Relaxed point defects in Sn2InNi20B6 (Fm-3m)

Each is one defect in a periodic cell, named by the atoms that it adds and removes. Nearby atoms may have rearranged, and its site needn't be the most stable one. Unless it was free, the lattice is the bulk crystal's, which may come from another functional.

One interstitial N atom (B6InNNi20Sn2), relaxed in r2SCAN with the lattice free:
30
Lattice="5.2738 0.0001 -5.5281 -5.2738 -5.2738 -0.0002 -5.2738 5.2738 0.0001" pbc="T T T"
Ni -1.792 -3.465 -5.494
Ni -3.463 -1.794 -5.494
Ni -3.463 1.808 -5.494
Ni -1.792 3.48 -5.494
In -5.264 0.007 -5.291
Ni -1.233 -1.235 -4.379
Ni 1.251 -1.235 -4.379
Ni -1.233 1.249 -4.379
Ni 1.251 1.249 -4.379
Ni -5.264 -1.843 -3.588
Ni -7.115 0.007 -3.588
Ni -3.414 0.007 -3.588
Ni -5.264 1.858 -3.588
B 0.009 0.007 -3.426
Sn -2.628 -2.63 -2.79
Sn -2.628 2.644 -2.789
B -5.264 0.007 -2.48
N 0.009 0.007 -2.023
Ni -5.264 -3.385 -1.765
Ni -8.656 0.007 -1.765
Ni -1.873 0.007 -1.764
Ni -5.264 3.399 -1.764
Ni -6.476 -1.204 -1.29
Ni -4.053 -1.204 -1.29
Ni -6.476 1.218 -1.289
Ni -4.053 1.218 -1.289
B -5.264 -2.375 0
B -7.646 0.007 0
B -2.883 0.007 0
B -5.264 2.389 0
